Relaxed surfaces of SbK2AgS3 (P213)

Miller indices refer to the conventional cell with roughly a = 9.1 Å. A slab's termination, or an adsorbate's site, needn't be the most stable one. Unless it was free, the lattice is the bulk crystal's, which may come from another functional.

A (100) slab (8 Ag, 16 K, 24 S and 8 Sb atoms), relaxed in r2SCAN+rVV10:
56
Lattice="9.171 0 0 0 9.171 0 0 0 33.9558" pbc="T T F"
S 2.115 3.207 7.99
K 0.702 0.47 8.216
Ag 0.442 4.76 8.523
S 8.928 6.89 9.218
K 3.012 6.359 9.667
Sb 6.577 7.204 9.809
S 3.433 0.351 9.879
S 5.859 4.932 10.209
Sb 2.559 2.541 10.302
K 6.215 1.769 10.685
S 0.228 2.102 10.982
K 8.578 5.151 11.91
S 6.906 7.956 12.09
Ag 9.071 0.065 12.38
Ag 4.631 4.593 12.365
S 2.423 5.751 12.742
K 3.922 8.639 12.93
S 4.89 2.438 13.632
K 1.721 2.801 14.094
Sb 7.155 1.967 14.387
S 1.144 8.806 14.521
S 7.923 4.233 14.826
Sb 1.943 6.55 14.989
K 7.37 7.411 15.233
S 4.207 7.019 15.744
K 5.126 4.035 16.431
S 6.724 1.236 16.666
Ag 0.006 4.61 16.961
Ag 4.591 9.147 16.995
S 2.139 3.349 17.289
K 0.541 0.551 17.525
S 8.792 6.737 18.211
K 2.784 6.345 18.723
Sb 6.528 7.206 18.966
S 3.338 0.352 19.129
S 5.73 4.95 19.435
Sb 2.569 2.619 19.569
K 6.307 1.785 19.862
S 0.304 2.148 20.324
K 8.508 5.118 21.026
S 7.008 8.005 21.214
Ag 4.485 4.52 21.575
Ag 0.045 9.164 21.591
S 2.32 5.801 21.866
K 3.993 8.606 22.046
S 4.814 2.483 22.973
K 1.629 2.817 23.271
Sb 7.145 2.045 23.653
S 1.274 8.825 23.746
S 8.018 4.234 24.076
Sb 1.992 6.553 24.147
K 7.597 7.398 24.289
S 4.343 6.867 24.738
Ag 5.027 8.997 25.432
K 5.287 4.116 25.74
S 6.7 1.378 25.966

A (110) slab (8 Ag, 16 K, 24 S and 8 Sb atoms), relaxed in r2SCAN+rVV10:
56
Lattice="9.171 0 0 0 12.9698 0 0 0 27.8762" pbc="T T F"
S 5.68 1.932 7.788
S 8.887 3.858 8.17
K 2.749 3.08 8.251
Sb 7.047 9.797 8.659
S 4.789 10.568 8.69
K 8.462 0.901 9.022
Sb 6.641 3.826 8.954
Ag 4.754 0.046 9.059
K 1.794 10.533 9.172
Ag 5.136 6.293 9.743
K 0.449 6.383 9.796
S 2.408 0.554 10.097
S 6.942 7.821 10.097
S 8.03 11.152 10.441
S 3.208 5.157 10.6
S 6.927 2.775 11.177
S 2.12 8.638 11.642
K 5.17 9.827 11.706
K 3.992 2.469 12.21
Ag 9.12 3.292 12.193
Ag 9.048 9.678 12.224
Sb 1.937 12.53 12.268
K 6.495 5.732 12.582
Sb 2.667 6.487 12.599
K 7.341 0.071 13.023
S 0.427 5.642 12.984
S 4.171 12.387 13.244
S 1.139 1.505 13.486
S 5.724 8.223 14.391
S 8.757 10.31 14.632
S 5.013 4.086 14.893
K 2.755 9.656 14.853
Sb 7.252 3.241 15.277
K 1.909 3.996 15.294
Sb 6.523 10.167 15.608
Ag 4.462 0.05 15.653
Ag 4.534 6.436 15.684
K 8.577 7.259 15.666
S 6.706 1.089 16.234
K 0.585 12.87 16.17
S 2.341 6.952 16.699
S 7.794 4.57 17.276
S 3.444 11.545 17.435
S 2.356 1.907 17.779
S 6.993 9.173 17.78
K 5.035 3.344 18.08
Ag 0.551 3.434 18.133
K 6.379 12.164 18.704
Ag 0.169 9.682 18.818
Sb 2.055 5.901 18.922
K 3.877 8.826 18.855
S 0.203 12.129 19.186
Sb 2.462 12.9 19.217
K 7.335 6.647 19.625
S 4.301 5.869 19.706
S 1.094 7.795 20.088

A (201) slab (12 Ag, 24 K, 36 S and 12 Sb atoms), relaxed in r2SCAN+rVV10 with the first 42 atoms held:
84
Lattice="9.171 0 0 0 20.5071 0 0 0 29.8924" pbc="T T F"
Ag 9.144 6.164 11.906
K 4.018 5.391 12.124
S 5.806 11.527 12.132
S 6.755 17.649 12.113
K 2.829 13.09 12.176
K 0.567 16.659 12.631
Sb 6.562 13.755 12.754
Sb 1.976 2.651 13.037
K 5.153 20.253 13.159
K 7.415 3.316 13.615
S 1.221 4.879 13.659
K 8.604 11.015 13.667
S 2.169 19.264 13.678
Ag 0.027 0.036 13.909
S 4.247 2.707 13.91
Ag 4.559 10.242 13.885
S 4.924 7.767 14.042
S 3.365 15.739 13.962
Sb 7.195 7.036 14.521
K 1.756 7.897 14.706
S 2.416 11.194 14.77
S 7.002 13.415 15.123
K 6.342 16.711 15.186
Sb 2.61 17.573 15.371
S 0.339 16.841 15.85
S 7.95 8.87 15.93
S 8.832 1.394 15.983
Ag 4.612 4.065 15.984
Ag 9.144 14.367 16.008
S 6.755 5.345 16.214
K 4.018 13.594 16.225
S 5.806 19.73 16.233
K 2.829 0.786 16.277
K 0.567 4.355 16.733
Sb 6.562 1.45 16.855
Sb 1.976 10.854 17.139
K 5.153 7.949 17.261
K 7.415 11.519 17.716
S 2.169 6.959 17.779
S 1.221 13.082 17.76
K 8.604 19.218 17.768
Ag 4.559 18.444 17.986
S 8.959 5.35 7.896
S 5.699 3.557 8.086
K 2.84 4.904 8.281
K 0.58 8.262 8.442
Sb 6.73 5.667 8.692
S 1.981 10.908 9.287
K 8.456 2.801 9.544
Ag 4.77 2.087 9.833
S 3.401 7.58 9.875
S 4.823 20.11 10.086
Sb 7.07 19.326 10.344
Ag 0.331 12.116 10.423
S 2.416 2.888 10.666
K 1.827 20.307 10.686
S 6.987 5.196 11.108
K 6.231 8.483 11.078
Sb 2.526 9.4 11.14
S 0.245 8.641 11.685
S 8.017 0.588 11.751
S 8.871 13.76 11.973
Ag 4.589 16.865 12.326
Ag 0.003 7.744 17.566
S 4.285 10.848 17.919
S 3.431 3.514 18.141
S 4.83 15.967 18.208
Sb 7.111 15.209 18.752
K 1.645 16.125 18.814
S 2.401 19.412 18.784
S 7.002 1.213 19.226
K 6.413 4.301 19.206
Sb 2.484 5.283 19.548
Ag 4.917 12.493 19.47
S 0.237 4.498 19.806
S 7.987 17.028 20.018
Ag 0.184 2.015 20.06
K 3.87 1.3 20.348
S 6.567 13.701 20.605
Sb 2.145 18.942 21.2
K 5.166 16.346 21.45
K 7.425 19.704 21.611
S 1.113 0.545 21.806
S 4.374 19.258 21.996

A (210) slab (12 Ag, 24 K, 36 S and 12 Sb atoms), relaxed in r2SCAN+rVV10 with the first 34 atoms held:
84
Lattice="9.171 0 0 0 20.5071 0 0 0 29.479" pbc="T T F"
S 0.339 2.062 12.033
Sb 2.61 2.934 12.088
Ag 0.027 6.188 12.701
Ag 4.612 16.37 12.677
Sb 7.195 19.623 13.289
S 4.924 20.496 13.345
S 7.002 12.061 13.496
K 0.567 16.152 13.45
Sb 1.976 8.803 13.572
S 6.755 17.255 13.629
S 3.365 14.617 13.962
K 1.756 20.201 13.954
S 5.806 4.143 14.072
S 4.247 8.324 14.304
K 7.415 8.988 14.434
K 4.018 11.543 14.486
Ag 4.559 2.063 14.703
Ag 9.144 12.292 14.776
K 8.604 2.812 14.993
K 2.829 5.367 15.045
S 8.832 6.03 15.175
S 1.221 10.212 15.407
K 6.342 14.661 15.525
S 7.95 20.245 15.517
S 2.169 17.607 15.85
Sb 6.562 5.552 15.907
S 2.416 2.294 15.983
K 5.153 18.71 16.029
S 0.339 14.366 16.134
Sb 2.61 15.239 16.19
Ag 4.612 8.167 16.778
Ag 0.027 18.492 16.802
Sb 7.195 11.421 17.391
S 4.924 12.293 17.446
S 1.86 19.594 8.435
K 0.607 3.648 9.219
Sb 7.122 7.502 9.185
Ag 4.921 4.124 9.473
S 4.822 8.058 9.469
Sb 1.746 17.424 9.506
S 7.061 5.075 9.564
S 3.376 2.385 9.821
K 1.835 7.937 10.013
S 5.72 12.374 10.031
S 4.038 16.816 10.24
Ag 0.858 0.268 10.402
K 7.324 16.952 10.37
K 4.193 19.852 10.364
Ag 4.695 10.242 10.682
K 2.868 13.771 10.832
K 8.545 11.135 10.86
S 8.782 14.255 11.025
S 8.06 8.045 11.381
S 0.815 18.394 11.521
K 6.46 2.356 11.677
S 2.162 5.296 11.69
Sb 6.559 13.783 11.806
S 2.411 10.473 11.865
K 5.297 6.444 12.054
K 0.711 7.911 17.425
S 6.997 3.882 17.614
Sb 1.974 0.572 17.673
S 6.748 9.059 17.789
K 1.875 11.999 17.802
S 5.401 16.468 17.958
S 3.475 6.31 18.098
S 4.197 0.1 18.454
K 7.454 0.584 18.647
K 3.96 3.22 18.619
Ag 0.11 4.113 18.797
Ag 5.443 14.087 19.077
K 8.779 15.01 19.115
K 2.739 17.91 19.109
S 8.624 18.046 19.239
S 1.134 1.981 19.448
K 6.421 6.418 19.466
S 7.962 11.97 19.658
S 2.475 9.28 19.915
S 0.236 6.296 20.01
Ag 0.336 10.231 20.006
Sb 6.332 17.438 19.973
Sb 2.537 6.853 20.294
K 5.192 10.707 20.26
S 6.446 15.268 21.044
